Relaxed point defects in Sc4Bi3Te (Cmmm)

Each is one defect in a periodic cell, named by the atoms that it adds and removes. Nearby atoms may have rearranged, and its site needn't be the most stable one. Unless it was free, the lattice is the bulk crystal's, which may come from another functional.

One interstitial C atom (Bi24CSc32Te8), relaxed in r2SCAN+rVV10 with the lattice free:
65
Lattice="-8.4784 -0.0366 -8.42 16.9568 0.0731 0 -0.0517 -11.9383 0" pbc="T T T"
Sc -6.316 -11.962 -8.383
Bi -6.352 -8.973 -8.413
Bi -2.137 -8.965 -8.416
Sc -6.373 -5.988 -8.418
Sc 2.094 -5.985 -8.418
Bi -2.126 -2.997 -8.409
Bi 2.09 -3.014 -8.409
Sc -2.144 -0.011 -8.415
Bi 6.436 -8.805 -8.342
Sc 1.934 -11.928 -8.235
Sc 0.04 -8.932 -6.367
Bi 4.286 0.008 -6.378
Te 8.392 0.034 -6.43
Sc -4.246 -8.99 -6.294
Sc 4.232 -8.953 -6.342
Sc 8.519 -8.896 -6.27
Te -4.236 -5.994 -6.317
Bi 0.001 -5.964 -6.325
Te 4.242 -5.957 -6.319
Bi 8.48 -5.928 -6.311
Sc -4.253 -3.013 -6.313
Sc -0.005 -3.009 -6.3
Sc 4.226 -2.976 -6.323
Sc 8.473 -2.973 -6.336
Bi -4.192 -0.029 -6.258
Te -0.087 -0.002 -6.207
Sc 10.412 -11.892 -4.401
Sc 2.162 -11.925 -4.253
Bi -2.042 -8.842 -4.294
Bi 2.127 -8.937 -4.223
Bi 6.341 -8.928 -4.221
Bi 10.624 -8.938 -4.16
Sc 2.106 -5.952 -4.218
Sc -2.091 -5.909 -4.216
Sc 6.374 -5.941 -4.207
Sc 10.573 -5.948 -4.218
Bi 2.126 -2.972 -4.207
Bi 6.353 -2.96 -4.227
Bi 10.569 -2.978 -4.227
Bi -2.135 -2.929 -4.198
Sc 6.334 0.026 -4.222
Sc -2.292 -11.802 -3.903
Te 0.151 -11.926 -2.108
C 13.96 -11.01 -2.108
Sc 12.908 -9.225 -2.108
Sc 0.016 -8.914 -2.108
Sc 4.235 -8.94 -2.108
Sc 8.445 -8.927 -2.108
Te 12.718 -6.093 -2.108
Bi 8.476 -5.956 -2.108
Bi 0.011 -5.95 -2.108
Te 4.237 -5.95 -2.108
Sc 12.73 -3.212 -2.108
Sc -0.005 -2.987 -2.108
Sc 4.252 -2.963 -2.108
Sc 8.456 -2.989 -2.108
Bi 12.173 -0.372 -2.108
Bi 4.265 0.016 -2.108
Te 8.43 0.019 -2.108
Sc 14.665 -11.729 -0.313
Bi 10.624 -8.938 -0.056
Sc 6.374 -5.941 -0.009
Sc 14.866 -5.836 0
Bi 2.126 -2.972 -0.009
Bi 14.821 -2.856 -0.019
